Relaxed structures from a DFT study of these cases, among others:
- a bilayer of α-In2Se3-type Ga2Se3 (fourfold side down) in AbBcA BcCaB stacking; sites lettered from the bottom, anions in capitals
- a bilayer of α-In2Se3-type Ga2Se3 (fourfold side down) in AbBcA CaAbC stacking; sites lettered from the bottom, anions in capitals
- a bilayer of α-In2Se3-type Ga2Se3 (fourfold side down) midway between AbBcA BcCaB and AbBcA CaAbC stacking; sites lettered from the bottom, anions in capitals
- a bilayer of α-In2Se3-type Ga2Se3 (fourfold side down) in AbBcA AbBcA stacking; sites lettered from the bottom, anions in capitals
- a bilayer of α-In2Se3-type Ga2Se3 (fourfold side down) sliding from AbBcA BcCaB to AbBcA CaAbC stacking; sites lettered from the bottom, anions in capitals
- a bilayer of α-In2Se3-type Ga2Se3 (fourfold side down) with its upper layer shifted 1/6 of the cell's long diagonal from AbBcA AbBcA stacking; sites lettered from the bottom, anions in capitals
- a bilayer of α-In2Se3-type Ga2Se3 (fourfold side down) with its upper layer shifted 5/12 of the cell's long diagonal from AbBcA AbBcA stacking; sites lettered from the bottom, anions in capitals
- a bilayer of α-In2Se3-type Ga2Se3 (fourfold side down) with its upper layer shifted 7/12 of the cell's long diagonal from AbBcA AbBcA stacking; sites lettered from the bottom, anions in capitals

They can include metastable forms, forms that only their symmetry keeps from distorting, and reference structures, such as a clean host or a free molecule. Many lattices were held, and may come from another functional.

A free-standing sheet (4 Ga and 6 Se atoms), relaxed in r2SCAN+rVV10:
10
Lattice="3.2704 -1.8882 0 3.2704 1.8882 0 0 0 30" pbc="T T F"
Se 0 0 6.732
Ga 2.18 0 7.864
Se 2.18 0 10.188
Ga 4.361 0 11.788
Se 0 0 13.023
Se 0 0 16.978
Ga 2.18 0 18.11
Se 2.18 0 20.434
Ga 4.361 0 22.035
Se 0 0 23.268

A free-standing sheet (4 Ga and 6 Se atoms), relaxed in r2SCAN+rVV10 with the layers' lateral shift held:
10
Lattice="3.2704 -1.8882 0 3.2704 1.8882 0 0 0 30" pbc="T T F"
Se 0.147 0 6.958
Ga 2.327 0 8.09
Se 2.173 0 10.408
Ga 4.223 0 12.019
Se 6.392 0 13.253
Se 1.236 0 16.752
Ga 3.41 0 17.884
Se 3.253 0 20.202
Ga 5.315 0 21.812
Se 0.958 0 23.044

A free-standing sheet (4 Ga and 6 Se atoms), relaxed in r2SCAN+rVV10:
10
Lattice="3.2704 -1.8882 0 3.2704 1.8882 0 0 0 30" pbc="T T F"
Se 0 0 7.096
Ga 2.18 0 8.228
Se 2.18 0 10.552
Ga 4.361 0 12.152
Se 0 0 13.386
Se 2.18 0 16.615
Ga 4.361 0 17.746
Se 4.361 0 20.07
Ga 0 0 21.67
Se 2.18 0 22.903

A free-standing sheet (4 Ga and 6 Se atoms), relaxed in r2SCAN+rVV10 with the layers' lateral shift held:
10
Lattice="3.2704 -1.8882 0 3.2704 1.8882 0 0 0 30" pbc="T T F"
Se 6.527 0 7.061
Ga 2.167 0 8.193
Se 2.179 0 10.517
Ga 4.371 0 12.117
Se 0.019 0 13.351
Se 2.711 0 16.651
Ga 4.895 0 17.782
Se 4.908 0 20.105
Ga 0.556 0 21.705
Se 2.737 0 22.938

A free-standing sheet (4 Ga and 6 Se atoms), relaxed in r2SCAN+rVV10 with the layers' lateral shift held:
10
Lattice="3.2704 -1.8882 0 3.2704 1.8882 0 0 0 30" pbc="T T F"
Se 6.536 0 7.025
Ga 2.176 0 8.157
Se 2.18 0 10.481
Ga 4.364 0 12.081
Se 0.007 0 13.315
Se 3.272 0 16.687
Ga 5.454 0 17.818
Se 5.449 0 20.141
Ga 1.089 0 21.741
Se 3.269 0 22.974

A free-standing sheet (4 Ga and 6 Se atoms), relaxed in r2SCAN+rVV10 with the layers' lateral shift held:
10
Lattice="3.2704 -1.8882 0 3.2704 1.8882 0 0 0 30" pbc="T T F"
Se 0.028 0 7.041
Ga 2.209 0 8.174
Se 2.177 0 10.498
Ga 4.334 0 12.097
Se 6.514 0 13.331
Se 3.858 0 16.67
Ga 6.038 0 17.801
Se 5.99 0 20.125
Ga 1.595 0 21.725
Se 3.777 0 22.959

A free-standing sheet (4 Ga and 6 Se atoms), relaxed in r2SCAN+rVV10:
10
Lattice="3.2704 -1.8882 0 3.2704 1.8882 0 0 0 30" pbc="T T F"
Se 0 0 7.066
Ga 2.18 0 8.198
Se 2.18 0 10.522
Ga 4.361 0 12.121
Se 0 0 13.355
Se 4.361 0 16.646
Ga 0 0 17.777
Se 0 0 20.101
Ga 2.18 0 21.701
Se 4.361 0 22.934

A free-standing sheet (4 Ga and 6 Se atoms), relaxed in r2SCAN+rVV10 with the layers' lateral shift held:
10
Lattice="3.2704 -1.8882 0 3.2704 1.8882 0 0 0 30" pbc="T T F"
Se 6.432 0 6.927
Ga 2.072 0 8.059
Se 2.192 0 10.38
Ga 4.463 0 11.985
Se 0.102 0 13.219
Se 5.325 0 16.784
Ga 0.97 0 17.916
Se 1.114 0 20.235
Ga 3.386 0 21.841
Se 5.557 0 23.074

A free-standing sheet (4 Ga and 6 Se atoms), relaxed in rev-vdW-DF2:
10
Lattice="3.2977 -1.9039 0 3.2977 1.9039 0 0 0 30" pbc="T T F"
Se 0 0 6.709
Ga 2.198 0 7.861
Se 2.198 0 10.217
Ga 4.397 0 11.814
Se 0 0 13.074
Se 0 0 16.928
Ga 2.198 0 18.082
Se 2.198 0 20.437
Ga 4.397 0 22.037
Se 0 0 23.293

A free-standing sheet (4 Ga and 6 Se atoms), relaxed in rev-vdW-DF2 with the layers' lateral shift held:
10
Lattice="3.2977 -1.9039 0 3.2977 1.9039 0 0 0 30" pbc="T T F"
Se 0.194 0 6.956
Ga 2.393 0 8.108
Se 2.184 0 10.453
Ga 4.22 0 12.071
Se 6.399 0 13.327
Se 1.285 0 16.68
Ga 3.476 0 17.833
Se 3.273 0 20.179
Ga 5.326 0 21.796
Se 0.93 0 23.049

A free-standing sheet (4 Ga and 6 Se atoms), relaxed in rev-vdW-DF2:
10
Lattice="3.2977 -1.9039 0 3.2977 1.9039 0 0 0 30" pbc="T T F"
Se 0 0 7.082
Ga 2.198 0 8.234
Se 2.198 0 10.59
Ga 4.397 0 12.187
Se 0 0 13.446
Se 2.198 0 16.555
Ga 4.397 0 17.708
Se 4.397 0 20.065
Ga 0 0 21.665
Se 2.198 0 22.92

A free-standing sheet (4 Ga and 6 Se atoms), relaxed in rev-vdW-DF2 with the layers' lateral shift held:
10
Lattice="3.2977 -1.9039 0 3.2977 1.9039 0 0 0 30" pbc="T T F"
Se 6.524 0 7.054
Ga 2.127 0 8.206
Se 2.208 0 10.56
Ga 4.462 0 12.16
Se 0.068 0 13.418
Se 2.681 0 16.584
Ga 4.884 0 17.737
Se 4.959 0 20.091
Ga 0.61 0 21.693
Se 2.804 0 22.949

A free-standing sheet (4 Ga and 6 Se atoms), relaxed in rev-vdW-DF2 with the layers' lateral shift held:
10
Lattice="3.2977 -1.9039 0 3.2977 1.9039 0 0 0 30" pbc="T T F"
Se 6.565 0 6.995
Ga 2.168 0 8.147
Se 2.202 0 10.502
Ga 4.424 0 12.099
Se 0.03 0 13.358
Se 3.296 0 16.643
Ga 5.497 0 17.796
Se 5.495 0 20.152
Ga 1.1 0 21.752
Se 3.299 0 23.008

A free-standing sheet (4 Ga and 6 Se atoms), relaxed in rev-vdW-DF2 with the layers' lateral shift held:
10
Lattice="3.2977 -1.9039 0 3.2977 1.9039 0 0 0 30" pbc="T T F"
Se 0.03 0 7.012
Ga 2.229 0 8.164
Se 2.195 0 10.519
Ga 4.369 0 12.116
Se 6.567 0 13.375
Se 3.902 0 16.626
Ga 6.1 0 17.779
Se 6.036 0 20.134
Ga 1.598 0 21.736
Se 3.799 0 22.991

A free-standing sheet (4 Ga and 6 Se atoms), relaxed in rev-vdW-DF2:
10
Lattice="3.2977 -1.9039 0 3.2977 1.9039 0 0 0 30" pbc="T T F"
Se 0 0 7.034
Ga 2.198 0 8.185
Se 2.198 0 10.542
Ga 4.397 0 12.137
Se 0 0 13.396
Se 4.397 0 16.604
Ga 0 0 17.758
Se 0 0 20.114
Ga 2.198 0 21.714
Se 4.397 0 22.97

A free-standing sheet (4 Ga and 6 Se atoms), relaxed in rev-vdW-DF2 with the layers' lateral shift held:
10
Lattice="3.2977 -1.9039 0 3.2977 1.9039 0 0 0 30" pbc="T T F"
Se 6.483 0 6.909
Ga 2.086 0 8.061
Se 2.214 0 10.413
Ga 4.5 0 12.015
Se 0.105 0 13.274
Se 5.331 0 16.73
Ga 0.939 0 17.884
Se 1.137 0 20.231
Ga 3.448 0 21.841
Se 5.633 0 23.095

A free-standing sheet (4 Ga and 6 Se atoms), relaxed in optB86b-vdW:
10
Lattice="3.2911 -1.9001 0 3.2911 1.9001 0 0 0 30" pbc="T T F"
Se 0 0 6.714
Ga 2.194 0 7.869
Se 2.194 0 10.221
Ga 4.388 0 11.818
Se 0 0 13.078
Se 0 0 16.924
Ga 2.194 0 18.08
Se 2.194 0 20.432
Ga 4.388 0 22.031
Se 0 0 23.288

A free-standing sheet (4 Ga and 6 Se atoms), relaxed in optB86b-vdW with the layers' lateral shift held:
10
Lattice="3.2911 -1.9001 0 3.2911 1.9001 0 0 0 30" pbc="T T F"
Se 0.187 0 6.955
Ga 2.382 0 8.11
Se 2.178 0 10.452
Ga 4.218 0 12.067
Se 6.394 0 13.325
Se 1.277 0 16.682
Ga 3.465 0 17.838
Se 3.263 0 20.181
Ga 5.321 0 21.795
Se 0.935 0 23.049

A free-standing sheet (4 Ga and 6 Se atoms), relaxed in optB86b-vdW:
10
Lattice="3.2911 -1.9001 0 3.2911 1.9001 0 0 0 30" pbc="T T F"
Se 0 0 7.081
Ga 2.194 0 8.236
Se 2.194 0 10.588
Ga 4.388 0 12.185
Se 0 0 13.444
Se 2.194 0 16.557
Ga 4.388 0 17.712
Se 4.388 0 20.066
Ga 0 0 21.664
Se 2.194 0 22.921

A free-standing sheet (4 Ga and 6 Se atoms), relaxed in optB86b-vdW with the layers' lateral shift held:
10
Lattice="3.2911 -1.9001 0 3.2911 1.9001 0 0 0 30" pbc="T T F"
Se 6.512 0 7.054
Ga 2.124 0 8.208
Se 2.204 0 10.56
Ga 4.452 0 12.158
Se 0.067 0 13.417
Se 2.676 0 16.585
Ga 4.874 0 17.74
Se 4.95 0 20.092
Ga 0.608 0 21.692
Se 2.798 0 22.948

A free-standing sheet (4 Ga and 6 Se atoms), relaxed in optB86b-vdW with the layers' lateral shift held:
10
Lattice="3.2911 -1.9001 0 3.2911 1.9001 0 0 0 30" pbc="T T F"
Se 6.552 0 6.997
Ga 2.164 0 8.151
Se 2.198 0 10.503
Ga 4.415 0 12.1
Se 0.03 0 13.359
Se 3.289 0 16.642
Ga 5.485 0 17.797
Se 5.484 0 20.15
Ga 1.099 0 21.749
Se 3.293 0 23.006

A free-standing sheet (4 Ga and 6 Se atoms), relaxed in optB86b-vdW with the layers' lateral shift held:
10
Lattice="3.2911 -1.9001 0 3.2911 1.9001 0 0 0 30" pbc="T T F"
Se 0.03 0 7.014
Ga 2.225 0 8.168
Se 2.19 0 10.52
Ga 4.36 0 12.116
Se 6.554 0 13.376
Se 3.893 0 16.626
Ga 6.087 0 17.781
Se 6.023 0 20.133
Ga 1.596 0 21.733
Se 3.793 0 22.989

A free-standing sheet (4 Ga and 6 Se atoms), relaxed in optB86b-vdW:
10
Lattice="3.2911 -1.9001 0 3.2911 1.9001 0 0 0 30" pbc="T T F"
Se 0 0 7.037
Ga 2.194 0 8.191
Se 2.194 0 10.544
Ga 4.388 0 12.138
Se 0 0 13.398
Se 4.388 0 16.603
Ga 0 0 17.758
Se 0 0 20.111
Ga 2.194 0 21.709
Se 4.388 0 22.966

A free-standing sheet (4 Ga and 6 Se atoms), relaxed in optB86b-vdW with the layers' lateral shift held:
10
Lattice="3.2911 -1.9001 0 3.2911 1.9001 0 0 0 30" pbc="T T F"
Se 6.463 0 6.918
Ga 2.074 0 8.072
Se 2.212 0 10.42
Ga 4.498 0 12.023
Se 0.111 0 13.282
Se 5.313 0 16.723
Ga 0.929 0 17.879
Se 1.139 0 20.222
Ga 3.447 0 21.831
Se 5.627 0 23.086

A free-standing sheet (4 Ga and 6 Se atoms), relaxed in LDA:
10
Lattice="3.2352 -1.8678 0 3.2352 1.8678 0 0 0 30" pbc="T T F"
Se 0 0 6.835
Ga 2.157 0 7.97
Se 2.157 0 10.289
Ga 4.314 0 11.853
Se 0 0 13.095
Se 0 0 16.907
Ga 2.157 0 18.044
Se 2.157 0 20.364
Ga 4.314 0 21.929
Se 0 0 23.167

A free-standing sheet (4 Ga and 6 Se atoms), relaxed in LDA with the layers' lateral shift held:
10
Lattice="3.2352 -1.8678 0 3.2352 1.8678 0 0 0 30" pbc="T T F"
Se 0.11 0 7.051
Ga 2.267 0 8.187
Se 2.145 0 10.502
Ga 4.216 0 12.071
Se 6.36 0 13.313
Se 1.185 0 16.69
Ga 3.337 0 17.827
Se 3.216 0 20.144
Ga 5.297 0 21.714
Se 0.985 0 22.951

A free-standing sheet (4 Ga and 6 Se atoms), relaxed in LDA:
10
Lattice="3.2352 -1.8678 0 3.2352 1.8678 0 0 0 30" pbc="T T F"
Se 0 0 7.248
Ga 2.157 0 8.383
Se 2.157 0 10.702
Ga 4.314 0 12.265
Se 0 0 13.508
Se 2.157 0 16.493
Ga 4.314 0 17.631
Se 4.314 0 19.951
Ga 0 0 21.516
Se 2.157 0 22.754

A free-standing sheet (4 Ga and 6 Se atoms), relaxed in LDA with the layers' lateral shift held:
10
Lattice="3.2352 -1.8678 0 3.2352 1.8678 0 0 0 30" pbc="T T F"
Se 6.411 0 7.211
Ga 2.098 0 8.346
Se 2.165 0 10.665
Ga 4.366 0 12.229
Se 0.058 0 13.472
Se 2.645 0 16.53
Ga 4.806 0 17.667
Se 4.863 0 19.987
Ga 0.584 0 21.553
Se 2.739 0 22.791

A free-standing sheet (4 Ga and 6 Se atoms), relaxed in LDA with the layers' lateral shift held:
10
Lattice="3.2352 -1.8678 0 3.2352 1.8678 0 0 0 30" pbc="T T F"
Se 6.449 0 7.151
Ga 2.136 0 8.287
Se 2.158 0 10.605
Ga 4.332 0 12.168
Se 0.022 0 13.411
Se 3.236 0 16.59
Ga 5.395 0 17.727
Se 5.39 0 20.048
Ga 1.077 0 21.613
Se 3.235 0 22.851

A free-standing sheet (4 Ga and 6 Se atoms), relaxed in LDA with the layers' lateral shift held:
10
Lattice="3.2352 -1.8678 0 3.2352 1.8678 0 0 0 30" pbc="T T F"
Se 0.02 0 7.168
Ga 2.177 0 8.304
Se 2.153 0 10.623
Ga 4.296 0 12.185
Se 6.452 0 13.428
Se 3.817 0 16.574
Ga 5.974 0 17.71
Se 5.921 0 20.031
Ga 1.579 0 21.596
Se 3.737 0 22.835

A free-standing sheet (4 Ga and 6 Se atoms), relaxed in LDA:
10
Lattice="3.2352 -1.8678 0 3.2352 1.8678 0 0 0 30" pbc="T T F"
Se 0 0 7.196
Ga 2.157 0 8.332
Se 2.157 0 10.651
Ga 4.314 0 12.212
Se 0 0 13.455
Se 4.314 0 16.546
Ga 0 0 17.682
Se 0 0 20.004
Ga 2.157 0 21.568
Se 4.314 0 22.807

A free-standing sheet (4 Ga and 6 Se atoms), relaxed in LDA with the layers' lateral shift held:
10
Lattice="3.2352 -1.8678 0 3.2352 1.8678 0 0 0 30" pbc="T T F"
Se 6.398 0 7.025
Ga 2.084 0 8.161
Se 2.167 0 10.479
Ga 4.379 0 12.044
Se 0.069 0 13.286
Se 5.285 0 16.717
Ga 0.975 0 17.854
Se 1.105 0 20.17
Ga 3.33 0 21.74
Se 5.481 0 22.977

A free-standing sheet (4 Ga and 6 Se atoms), relaxed in r2SCAN+rVV10 with the layers' lateral shift held:
10
Lattice="3.2704 -1.8882 0 3.2704 1.8882 0 0 0 30" pbc="T T F"
Se 3.258 1.803 6.996
Ga 2.168 -0.085 8.128
Se 2.179 0.007 10.45
Ga 4.371 0.08 12.053
Se 3.286 -1.804 13.288
Se 3.268 0.368 16.715
Ga 5.45 0.371 17.847
Se 5.445 0.489 20.168
Ga 1.094 0.569 21.772
Se 3.276 0.564 23.005
